Relaxed structures from a DFT study of these cases:
- W on Ga's site with added H near the interface of amorphous Al2O3 on amorphous InGaZnO4
- W on Ga's site near the interface of amorphous Al2O3 on amorphous InGaZnO4

They can include metastable forms and reference structures, such as a clean host or a free molecule. Learned potentials proposed many of the starting structures, and made any amorphous part.

A periodic cell (Al52Ga19In20O158WZn20, charge +1), relaxed in r2SCAN:
270
Lattice="11 0 0 0 11 0 0 0 25.6374" pbc="T T T"
O 7.6 9.489 0.202
O 0.295 9.926 0.227
Ga 8.294 3.764 0.319
In 2.574 3.935 0.49
O 5.724 7.167 0.626
Zn 6.999 0.271 0.662
Zn 3.58 0.526 0.659
In 3.586 7.499 1.03
In 9.432 9.082 1.047
Ga 5.697 5.284 1.077
O 9 5.314 1.124
O 1.405 7.726 1.112
O 5.873 3.215 1.167
In 10.978 6.146 1.181
O 3.844 5.379 1.284
O 3.375 9.786 1.531
O 3.123 2.189 1.614
O 9.065 2.634 1.584
Zn 10.96 2.883 1.626
O 0.438 0.975 1.739
Zn 1.502 9.647 1.82
O 0.957 4.424 2.149
O 5.845 0.263 2.306
O 8.823 10.613 2.42
O 9.673 7.546 2.533
Ga 5.795 2.088 2.556
O 6.416 5.486 2.857
Zn 8.514 5.779 2.998
O 4.331 7.665 3.018
Ga 10.397 0.286 3.077
Ga 2.841 1.972 3.394
In 4.327 9.837 3.414
Zn 8.827 2.822 3.482
O 0.432 9.718 3.472
O 1.061 6.669 3.634
O 7.145 2.041 3.831
O 4.589 2.636 3.886
Ga 1.347 4.828 3.929
Zn 5.02 4.642 3.992
Ga 10.794 7.971 3.951
O 2.948 0.302 4.089
Zn 2.9 7.058 4.145
In 7.414 10.864 4.086
In 6.1 7.265 4.186
O 9.438 4.442 4.27
O 1.658 2.948 4.368
O 6.087 9.309 4.365
O 10.114 1.447 4.474
O 3.214 5.132 4.515
O 8 6.768 4.928
O 2.964 8.773 5.038
Zn 1.65 10.166 4.993
O 8.845 10.019 5.412
Ga 5.692 2.298 5.47
Zn 0.024 2.988 5.588
O 6.182 4.1 5.565
O 0.859 4.864 5.84
O 10.772 8.096 5.774
O 6.49 0.731 5.876
In 8.353 4.88 5.981
O 5.087 6.712 5.985
In 2.754 3.884 6.252
In 9.804 0.519 6.463
In 8.733 8.164 6.467
O 4.092 2.164 6.591
Zn 0.349 6.469 6.715
O 0.919 10.699 6.734
In 3.854 8.117 6.787
O 9.666 2.638 7.01
Zn 2.596 0.851 7.149
O 1.433 2.482 7.161
Zn 5.693 5.272 7.194
O 9.478 6.247 7.36
O 4.213 10.022 7.493
O 7.06 8.701 7.606
In 6.378 10.717 7.633
O 1.853 7.582 7.656
O 7.449 4.443 7.844
O 3.938 4.383 7.949
Ga 0.86 9.215 7.858
O 8.43 0.384 8.091
Ga 4.386 2.528 8.51
In 8.052 2.526 8.512
O 6.064 1.793 8.639
O 10.162 8.996 8.601
In 0.221 2.98 8.781
Zn 8.703 5.445 8.996
O 5.604 6.164 8.991
O 3.31 1.001 9.099
In 6.465 8.017 9.448
O 1.995 9.609 9.398
Ga 3.942 10.117 9.352
O 10.961 1.043 9.537
O 9.456 3.749 9.691
Ga 4.244 5.156 9.674
Zn 2.059 7.552 9.654
O 5.828 10.31 9.757
In 9.323 10.882 9.934
O 1.676 3.858 10.01
O 4.297 8.295 10.004
Zn 1.626 0.392 10.137
Ga 9.962 7.896 10.112
O 8.298 7.006 10.192
O 4.447 3.391 10.287
O 0.398 6.831 10.427
Zn 6.136 1.12 10.566
O 8.052 1.476 10.579
O 3.112 6.249 10.742
Ga 2.874 2.95 11.19
O 9.78 9.351 11.293
In 1.063 5.194 11.589
O 2.145 1.353 11.707
In 9.127 2.812 11.745
W 4.308 7.527 11.8
O 5.595 6.283 11.887
Zn 7.725 6.346 12.016
O 3.324 9.445 12.013
O 5.191 1.287 12.253
O 10.927 3.559 12.326
O 5.745 8.686 12.301
O 8.159 4.576 12.429
O 2.756 4.175 12.545
Zn 4.89 10.47 12.698
O 10.063 1.034 12.809
Ga 0.869 1.367 13.028
Ga 9.767 9.044 13.103
O 8.275 7.846 13.234
O 3.396 7.258 13.334
Ga 2.106 9.305 13.348
O 0.521 8.318 13.419
O 0.46 5.64 13.603
Ga 5.942 2.079 13.702
O 7.777 2.24 13.786
Zn 4.064 4.565 13.755
Ga 6.733 8.556 13.938
O 5.841 3.907 13.965
O 1.46 10.884 14.011
Al 0.022 4.014 14.107
Al 7.744 4.116 14.074
O 6.293 10.32 14.204
O 0.986 2.558 14.375
Al 0.574 7.002 14.626
O 9.472 9.963 14.64
In 9.305 1.097 14.826
O 9.409 3.833 14.893
O 7.458 5.65 15.034
O 3.072 9.222 15.008
O 5.701 7.674 15.286
O 5.332 1.54 15.418
O 4.125 5.763 15.373
Al 3.654 7.553 15.374
O 1.975 6.808 15.621
O 10.194 7.279 15.657
Al 1.983 10.491 15.721
Al 6.202 0.038 15.802
O 3.102 3.494 15.776
Al 5.836 5.763 15.842
Al 1.398 2.563 16.105
O 0.67 4.327 16.078
Al 2.401 5.114 16.113
Al 8.624 6.538 16.087
Al 9.831 9.024 16.118
O 7.863 0.365 16.295
O 2.306 1.078 16.327
O 8.158 8.303 16.347
O 0.482 9.708 16.383
O 10.544 1.92 16.509
Al 4.595 2.828 16.454
Al 9.793 3.608 16.706
O 5.754 4.165 16.767
O 5.507 9.801 16.839
Al 6.508 8.276 16.98
O 8.914 5.185 17.212
O 8.068 2.854 17.281
O 3.913 7.711 17.299
O 6.657 6.442 17.384
O 2.724 10.19 17.633
Al 7.272 4.369 17.652
Al 7.912 1.21 17.844
O 2.501 5.276 17.863
Al 4.177 9.347 17.892
O 4.293 2.023 17.967
O 1.552 2.65 18.061
Al 0.979 9.627 18.096
Al 2.64 1.118 18.17
Al 2.728 6.92 18.393
O 10.321 3.559 18.515
O 10.171 9.141 18.537
O 6.472 0.573 18.646
O 1.37 7.995 18.575
Al 10.894 1.836 18.657
Al 1.143 4.357 18.673
O 6.747 8.541 18.741
O 0.897 0.259 18.819
O 9.338 0.863 18.8
O 0.108 5.799 18.88
Al 9.454 5.092 19.237
Al 7.205 6.825 19.183
O 8.941 6.884 19.346
Al 10.69 7.48 19.291
O 7.472 4.79 19.353
Al 5.12 1.552 19.5
O 4.542 9.368 19.649
Al 9.474 10.335 19.673
Al 6.375 10.002 19.826
O 3.346 0.901 19.884
O 3.467 6.768 19.976
O 0.465 1.958 20.444
O 1.874 4.291 20.358
O 5.947 6.417 20.365
O 6.014 2.829 20.457
O 7.991 10.218 20.524
Al 0.981 0.238 20.725
Al 6.157 4.648 20.811
Al 4.854 7.788 20.777
O 2.06 9.787 20.833
O 5.568 0.381 20.885
O 9.787 4.739 20.95
O 0.117 7.505 21.009
Al 3.752 10.486 20.971
Al 2.959 5.502 21.093
O 10.457 10.396 21.081
Al 1.306 3.033 21.492
O 6.211 8.811 21.457
O 4.385 4.583 21.628
Al 6.62 1.679 21.833
Al 0.07 5.811 21.835
Al 1.666 8.211 21.787
O 3.619 8.309 22.008
O 8.287 2.362 22.248
O 1.839 6.323 22.176
Al 7.601 9.639 22.154
O 7.2 4.879 22.305
Al 8.884 4.226 22.403
O 1.012 0.508 22.527
O 2.706 2.483 22.491
O 0.452 4.014 22.648
O 3.873 10.96 22.763
Al 4.158 3.388 22.922
Al 10.617 10.272 22.88
O 6.987 0.12 23.004
O 9.074 9.098 22.986
O 5.627 2.426 23.12
O 9.786 5.963 23.09
Al 2.479 0.888 23.313
O 0.776 8.895 23.272
O 5.031 6.457 23.539
Al 4.156 7.928 23.629
Al 6.583 5.778 23.715
Al 5.357 10.84 23.747
Al 9.282 7.484 23.767
Al 8.735 1.757 23.873
O 10.014 0.551 24.181
O 9.325 3.569 24.205
O 7.583 7.186 24.18
O 5.37 9.133 24.249
Al 0.108 3.959 24.344
O 4.071 3.485 24.682
O 2.827 8.045 24.735
O 2.161 0.552 24.964
Al 5.725 2.65 25.017
Al 1.05 8.405 25.006
O 6.702 4.618 25.091
O 5.214 0.827 25.217
O 7.516 1.964 25.16
O 1.008 5.172 25.213
O 10.28 7.672 25.221
Al 6.574 8.237 25.206
O 0.593 2.588 25.336
Al 0.461 0.754 25.508

A periodic cell (Al52Ga19In20O158WZn20, charge +2, net moment 1 μB), relaxed in r2SCAN:
270
Lattice="11 0 0 0 11 0 0 0 25.6374" pbc="T T T"
O 7.596 9.488 0.219
O 0.289 9.924 0.242
Ga 8.3 3.757 0.322
In 2.581 3.938 0.494
O 5.73 7.173 0.648
Zn 6.98 0.267 0.651
Zn 3.572 0.525 0.65
In 3.591 7.498 1.032
Ga 5.704 5.289 1.081
O 9.005 5.304 1.138
O 1.406 7.723 1.126
In 9.428 9.078 1.054
O 5.875 3.216 1.179
In 10.977 6.143 1.174
O 3.85 5.378 1.308
O 3.373 9.791 1.543
O 3.128 2.187 1.62
O 9.069 2.628 1.597
Zn 10.964 2.885 1.625
O 0.445 0.976 1.75
Zn 1.5 9.646 1.822
O 0.956 4.427 2.161
O 5.852 0.255 2.324
O 9.671 7.542 2.549
O 8.829 10.599 2.451
Ga 5.793 2.082 2.559
O 6.422 5.495 2.872
Zn 8.518 5.776 3.001
O 4.341 7.673 3.027
Ga 10.401 0.291 3.082
Ga 2.843 1.968 3.395
In 4.335 9.843 3.415
Zn 8.821 2.821 3.485
O 0.434 9.72 3.483
O 1.062 6.667 3.661
O 7.139 2.04 3.844
O 4.59 2.635 3.895
Ga 1.357 4.826 3.935
Zn 5.018 4.639 3.979
Ga 10.799 7.975 3.957
O 2.963 0.308 4.113
Zn 2.901 7.06 4.131
In 7.418 10.861 4.097
In 6.104 7.272 4.192
O 9.426 4.435 4.292
O 1.665 2.946 4.379
O 6.081 9.317 4.403
O 10.116 1.44 4.494
O 3.22 5.134 4.528
O 7.996 6.777 4.951
O 2.955 8.771 5.039
Zn 1.653 10.172 4.988
O 8.839 10.018 5.445
Ga 5.705 2.297 5.469
Zn 0.018 2.99 5.589
O 6.179 4.104 5.568
O 0.863 4.854 5.85
O 10.776 8.098 5.784
O 6.534 0.752 5.907
In 8.338 4.888 5.986
O 5.094 6.719 5.998
In 2.76 3.869 6.248
In 9.806 0.517 6.478
In 8.745 8.161 6.486
O 4.105 2.152 6.6
Zn 0.349 6.463 6.701
O 0.926 10.695 6.735
In 3.849 8.114 6.774
O 9.68 2.621 7.031
Zn 2.594 0.854 7.154
O 1.439 2.479 7.171
Zn 5.684 5.259 7.193
O 9.481 6.242 7.369
O 4.245 9.995 7.495
O 1.861 7.578 7.649
O 7.085 8.692 7.636
In 6.403 10.706 7.639
O 7.452 4.432 7.847
O 3.937 4.375 7.946
Ga 0.864 9.207 7.85
O 8.451 0.373 8.12
Ga 4.398 2.518 8.515
In 8.056 2.518 8.522
O 10.17 8.988 8.592
O 6.074 1.781 8.658
In 0.226 2.977 8.789
Zn 8.702 5.438 9.003
O 5.598 6.15 8.983
O 3.333 0.974 9.094
Ga 3.962 10.101 9.348
O 2.001 9.599 9.385
O 10.995 1.026 9.512
In 6.444 7.998 9.45
O 9.459 3.745 9.694
Ga 4.232 5.153 9.673
Zn 2.05 7.551 9.653
O 5.861 10.284 9.751
O 1.673 3.869 10.008
O 4.304 8.29 9.986
In 9.352 10.907 9.966
Zn 1.654 0.379 10.142
Ga 9.954 7.9 10.106
O 8.286 7.017 10.182
O 4.438 3.388 10.28
O 0.382 6.827 10.41
Zn 6.148 1.096 10.577
O 8.06 1.479 10.585
O 3.103 6.256 10.729
Ga 2.868 2.961 11.195
O 9.759 9.35 11.286
In 1.057 5.199 11.595
O 2.145 1.36 11.698
In 9.117 2.816 11.77
O 5.609 6.294 11.842
W 4.311 7.527 11.799
Zn 7.725 6.359 12.028
O 3.318 9.444 11.997
O 5.196 1.27 12.248
O 10.924 3.561 12.327
O 5.74 8.688 12.307
O 8.154 4.588 12.424
O 2.758 4.19 12.54
Zn 4.874 10.463 12.729
O 10.066 1.018 12.788
Ga 0.869 1.369 13.023
Ga 9.766 9.058 13.109
O 8.273 7.863 13.223
O 3.404 7.25 13.324
Ga 2.103 9.309 13.341
O 0.517 8.324 13.401
O 0.443 5.652 13.594
Ga 5.949 2.073 13.695
O 7.787 2.244 13.76
Zn 4.026 4.506 13.821
O 5.837 3.899 13.952
Ga 6.736 8.563 13.951
O 1.469 10.89 14
Al 0.02 4.024 14.116
Al 7.735 4.126 14.072
O 6.292 10.327 14.207
O 0.984 2.561 14.365
Al 0.566 7.013 14.622
O 9.475 9.97 14.648
In 9.307 1.1 14.824
O 9.4 3.836 14.889
O 7.452 5.664 15.023
O 3.081 9.228 14.99
O 5.696 7.682 15.286
O 5.334 1.544 15.411
O 4.122 5.774 15.381
Al 3.654 7.56 15.381
O 1.972 6.819 15.61
O 10.19 7.29 15.657
Al 1.994 10.499 15.715
Al 6.201 0.044 15.808
O 3.112 3.507 15.75
Al 5.834 5.776 15.845
Al 1.391 2.567 16.098
O 0.673 4.334 16.053
Al 2.396 5.126 16.112
Al 8.619 6.547 16.085
Al 9.832 9.034 16.142
O 7.863 0.376 16.292
O 2.312 1.091 16.317
O 8.149 8.312 16.335
Al 4.6 2.833 16.449
O 0.493 9.713 16.369
O 10.541 1.928 16.496
Al 9.779 3.609 16.706
O 5.757 4.172 16.758
O 5.505 9.806 16.84
Al 6.508 8.284 16.986
O 8.91 5.191 17.206
O 8.064 2.861 17.283
O 3.906 7.72 17.299
O 6.656 6.45 17.384
O 2.728 10.201 17.621
Al 7.269 4.377 17.655
Al 7.911 1.216 17.845
O 2.495 5.282 17.86
Al 4.177 9.353 17.896
O 4.295 2.035 17.962
O 1.55 2.658 18.05
Al 0.984 9.636 18.082
Al 2.642 1.128 18.163
Al 2.724 6.926 18.396
O 10.321 3.564 18.51
O 10.162 9.148 18.502
O 6.47 0.58 18.645
O 1.368 8.007 18.575
Al 10.895 1.842 18.661
Al 1.143 4.361 18.679
O 6.745 8.547 18.744
O 0.899 0.263 18.814
O 9.341 0.868 18.796
O 0.109 5.804 18.878
Al 9.454 5.1 19.237
Al 7.205 6.831 19.188
O 8.943 6.893 19.341
Al 10.69 7.487 19.285
O 7.471 4.8 19.354
Al 5.121 1.564 19.498
O 4.541 9.376 19.652
Al 9.473 10.335 19.662
Al 6.374 10.01 19.828
O 3.349 0.912 19.877
O 3.464 6.771 19.977
O 0.468 1.959 20.441
O 1.876 4.292 20.361
O 5.947 6.425 20.373
O 6.013 2.839 20.461
O 7.993 10.223 20.522
Al 0.982 0.238 20.721
Al 6.156 4.657 20.818
Al 4.851 7.796 20.778
O 2.069 9.794 20.839
O 5.568 0.391 20.886
O 9.785 4.747 20.949
O 0.118 7.512 21.004
Al 3.756 10.504 20.968
Al 2.958 5.507 21.097
O 10.462 10.386 21.07
Al 1.305 3.034 21.495
O 6.206 8.822 21.462
O 4.385 4.593 21.641
Al 6.62 1.688 21.835
Al 0.067 5.818 21.833
Al 1.668 8.214 21.788
O 3.617 8.295 22.017
O 1.832 6.322 22.179
Al 7.603 9.645 22.153
O 8.288 2.367 22.253
O 7.202 4.882 22.313
Al 8.889 4.229 22.405
O 1.004 0.512 22.525
O 2.704 2.486 22.499
O 0.441 4.008 22.648
O 3.872 10.963 22.765
Al 4.156 3.392 22.928
Al 10.615 10.271 22.874
O 6.991 0.126 23.009
O 9.074 9.101 22.988
O 5.627 2.43 23.128
O 9.788 5.965 23.095
Al 2.473 0.886 23.311
O 0.775 8.896 23.277
O 5.034 6.458 23.577
Al 4.155 7.928 23.637
Al 6.588 5.778 23.724
Al 5.357 10.842 23.745
Al 9.284 7.487 23.769
Al 8.731 1.753 23.875
O 10.014 0.549 24.186
O 9.325 3.568 24.217
O 7.588 7.186 24.193
Al 0.11 3.954 24.345
O 5.369 9.137 24.258
O 4.074 3.488 24.691
O 2.827 8.05 24.748
O 2.154 0.544 24.963
Al 5.727 2.654 25.021
Al 1.049 8.408 25.011
O 6.707 4.619 25.106
O 5.215 0.826 25.224
O 7.516 1.965 25.169
O 1.014 5.165 25.219
O 10.28 7.671 25.23
Al 6.571 8.236 25.21
O 0.594 2.586 25.345
Al 0.455 0.752 25.508

A periodic cell (Al52Ga19In20O158WZn20, charge +3), relaxed in r2SCAN:
270
Lattice="11 0 0 0 11 0 0 0 25.6374" pbc="T T T"
O 7.577 9.482 0.228
O 0.267 9.912 0.242
Ga 8.297 3.743 0.314
In 2.578 3.943 0.497
Zn 3.542 0.531 0.646
Zn 6.95 0.257 0.658
O 5.713 7.178 0.658
In 3.583 7.502 1.047
Ga 5.698 5.295 1.084
O 8.991 5.303 1.117
O 1.393 7.714 1.137
In 9.408 9.074 1.057
O 5.864 3.217 1.191
In 10.96 6.134 1.16
O 3.844 5.377 1.336
O 3.101 2.188 1.631
O 9.067 2.635 1.613
Zn 10.968 2.885 1.617
O 3.35 9.804 1.571
O 0.421 0.968 1.743
Zn 1.473 9.644 1.82
O 0.94 4.439 2.178
O 5.847 0.263 2.361
O 8.798 10.587 2.479
Ga 5.799 2.095 2.577
O 9.634 7.535 2.557
O 6.413 5.53 2.886
Zn 8.483 5.785 2.966
Ga 10.37 0.304 3.075
O 4.333 7.686 3.058
Ga 2.843 1.992 3.412
In 4.308 9.866 3.438
Zn 8.824 2.85 3.497
O 0.4 9.725 3.483
O 1.03 6.683 3.698
O 7.14 2.065 3.87
O 4.59 2.663 3.903
Zn 4.999 4.662 3.966
Ga 1.346 4.846 3.951
Ga 10.752 7.986 3.964
Zn 2.862 7.097 4.131
In 7.381 10.875 4.12
O 2.953 0.344 4.161
O 9.385 4.492 4.282
In 6.067 7.293 4.254
O 1.674 2.981 4.399
O 10.118 1.453 4.501
O 6.029 9.345 4.477
O 3.218 5.179 4.561
O 7.947 6.838 5.024
O 2.92 8.801 5.042
Zn 1.611 10.198 4.975
Ga 5.709 2.356 5.485
O 8.779 10.042 5.496
Zn 0.063 2.978 5.617
O 6.156 4.171 5.578
O 10.721 8.132 5.788
O 6.522 0.802 5.937
O 0.858 4.878 5.88
In 8.321 4.936 5.982
O 5.088 6.788 6.12
In 2.778 3.935 6.286
In 9.774 0.547 6.477
O 4.108 2.225 6.616
In 8.709 8.197 6.559
Zn 0.316 6.502 6.681
O 0.891 10.741 6.72
In 3.816 8.199 6.791
O 9.686 2.645 7.03
Zn 2.622 0.874 7.127
O 1.464 2.52 7.191
Zn 5.713 5.331 7.276
O 9.464 6.272 7.395
O 4.171 10.102 7.464
O 1.825 7.647 7.62
In 6.372 10.736 7.653
O 7.452 4.456 7.835
O 7.077 8.729 7.769
Ga 0.836 9.268 7.848
O 3.982 4.442 8
O 8.431 0.404 8.128
In 8.059 2.549 8.525
Ga 4.378 2.55 8.538
O 10.144 9.022 8.582
O 6.07 1.845 8.667
In 0.208 3.038 8.777
Zn 8.646 5.483 9.03
O 3.312 1.021 9.084
O 5.767 6.12 9.213
Ga 3.902 10.127 9.344
O 1.93 9.68 9.38
O 10.967 1.087 9.478
Zn 2.101 7.588 9.602
In 6.429 8.085 9.61
O 9.437 3.781 9.695
Ga 4.326 5.145 9.744
O 5.782 10.339 9.736
O 4.144 8.257 9.783
O 1.615 3.938 10.023
In 9.363 10.94 9.958
Zn 1.631 0.467 10.112
Ga 10.001 7.946 10.114
O 8.356 7.055 10.228
O 4.401 3.377 10.337
O 0.44 6.894 10.419
Zn 6.129 1.157 10.552
O 8.062 1.491 10.578
O 3.122 6.247 10.703
Ga 2.785 3.037 11.221
O 9.814 9.409 11.275
In 0.994 5.249 11.634
O 2.124 1.407 11.681
W 4.269 7.498 11.728
In 9.122 2.8 11.777
O 5.891 8.467 11.759
O 3.483 9.471 11.96
Zn 7.996 6.415 12.105
O 5.283 6.083 12.175
O 5.279 1.157 12.252
O 10.902 3.571 12.348
O 8.14 4.601 12.402
O 2.701 4.254 12.584
Zn 5.182 10.272 12.591
O 10.093 0.923 12.786
Ga 0.894 1.311 13.036
Ga 9.906 9.21 13.116
O 8.421 7.931 13.214
O 3.301 7.393 13.271
Ga 2.256 9.248 13.331
O 0.57 8.358 13.434
Zn 4.263 4.791 13.455
O 0.309 5.691 13.618
Ga 5.95 2.059 13.666
O 7.806 2.222 13.693
O 1.557 10.839 13.944
O 5.875 3.873 13.973
Al 0.019 4.018 14.148
Al 7.747 4.109 14.053
O 6.359 10.154 14.175
O 0.934 2.508 14.37
Ga 7.146 8.514 14.369
Al 0.531 7.042 14.665
O 9.474 9.967 14.719
In 9.315 1.115 14.832
O 9.381 3.772 14.895
O 7.488 5.672 14.988
O 3.159 9.232 15.025
O 4.127 5.749 15.274
O 5.702 7.623 15.293
O 5.327 1.489 15.354
Al 3.678 7.546 15.368
O 1.987 6.808 15.582
Al 2.036 10.486 15.671
Al 6.179 10.989 15.749
O 3.086 3.46 15.79
Al 5.837 5.721 15.782
O 10.172 7.303 15.77
O 0.673 4.32 16.008
Al 2.433 5.096 16.046
Al 1.422 2.558 16.087
Al 8.602 6.505 16.144
O 8.029 8.325 16.177
O 7.825 0.363 16.256
O 2.315 1.063 16.304
Al 9.867 9.054 16.253
O 0.556 9.693 16.327
Al 4.593 2.8 16.401
O 10.539 1.895 16.512
Al 9.765 3.558 16.714
O 5.754 4.15 16.728
O 5.503 9.777 16.826
Al 6.413 8.208 17.009
O 8.91 5.131 17.209
O 8.044 2.824 17.29
O 3.948 7.694 17.305
O 6.719 6.402 17.353
O 2.75 10.199 17.637
Al 7.249 4.339 17.661
Al 7.886 1.173 17.828
O 2.499 5.269 17.812
O 4.324 1.998 17.929
Al 4.183 9.344 17.9
O 1.553 2.628 18.041
Al 1.028 9.631 18.038
Al 2.664 1.117 18.143
O 10.104 9.129 18.339
Al 2.724 6.901 18.375
O 10.324 3.532 18.505
O 1.359 7.996 18.539
O 6.466 0.531 18.649
Al 10.89 1.807 18.639
Al 1.166 4.334 18.651
O 6.744 8.499 18.732
O 0.879 0.224 18.801
O 9.326 0.832 18.767
O 0.121 5.77 18.849
Al 9.465 5.064 19.213
Al 7.212 6.785 19.196
Al 10.703 7.448 19.233
O 8.955 6.874 19.276
O 7.463 4.787 19.353
Al 5.126 1.54 19.484
Al 9.467 10.296 19.613
O 4.547 9.355 19.652
Al 6.373 9.98 19.826
O 3.355 0.904 19.861
O 3.447 6.754 19.965
O 1.876 4.266 20.342
O 0.461 1.925 20.426
O 5.934 6.403 20.367
O 6.003 2.822 20.454
O 8.001 10.171 20.502
Al 0.973 0.204 20.7
Al 6.139 4.636 20.826
Al 4.839 7.775 20.779
O 2.082 9.777 20.828
O 5.567 0.372 20.886
O 9.768 4.747 20.934
O 0.117 7.499 20.957
O 10.467 10.318 21.02
Al 3.761 10.502 20.96
Al 2.944 5.487 21.088
Al 1.289 3.013 21.476
O 6.201 8.799 21.459
O 4.37 4.577 21.647
Al 6.607 1.676 21.832
Al 0.05 5.812 21.813
Al 1.665 8.194 21.77
O 3.606 8.259 22.019
Al 7.596 9.628 22.145
O 8.275 2.356 22.248
O 1.809 6.302 22.164
O 7.192 4.869 22.314
Al 8.883 4.215 22.396
O 0.982 0.474 22.506
O 2.679 2.465 22.499
O 0.415 3.985 22.629
Al 10.602 10.239 22.846
O 3.862 10.95 22.761
Al 4.135 3.37 22.93
O 6.987 0.113 23.006
O 9.066 9.084 22.981
O 5.61 2.409 23.13
O 9.782 5.959 23.084
Al 2.448 0.858 23.298
O 0.761 8.865 23.265
O 5.026 6.449 23.597
Al 4.144 7.918 23.643
Al 6.579 5.766 23.726
Al 5.347 10.839 23.745
Al 9.274 7.473 23.77
Al 8.715 1.735 23.869
O 10 0.531 24.172
O 9.314 3.556 24.213
O 7.58 7.175 24.2
Al 0.103 3.937 24.332
O 5.358 9.132 24.257
O 4.061 3.478 24.695
O 2.819 8.049 24.762
O 2.131 0.524 24.954
Al 5.717 2.651 25.027
Al 1.037 8.398 25.007
O 6.693 4.609 25.111
O 5.203 0.816 25.236
O 7.507 1.958 25.176
O 1.006 5.146 25.216
O 10.268 7.66 25.235
Al 6.558 8.229 25.208
O 0.578 2.572 25.341
Al 0.431 0.739 25.495
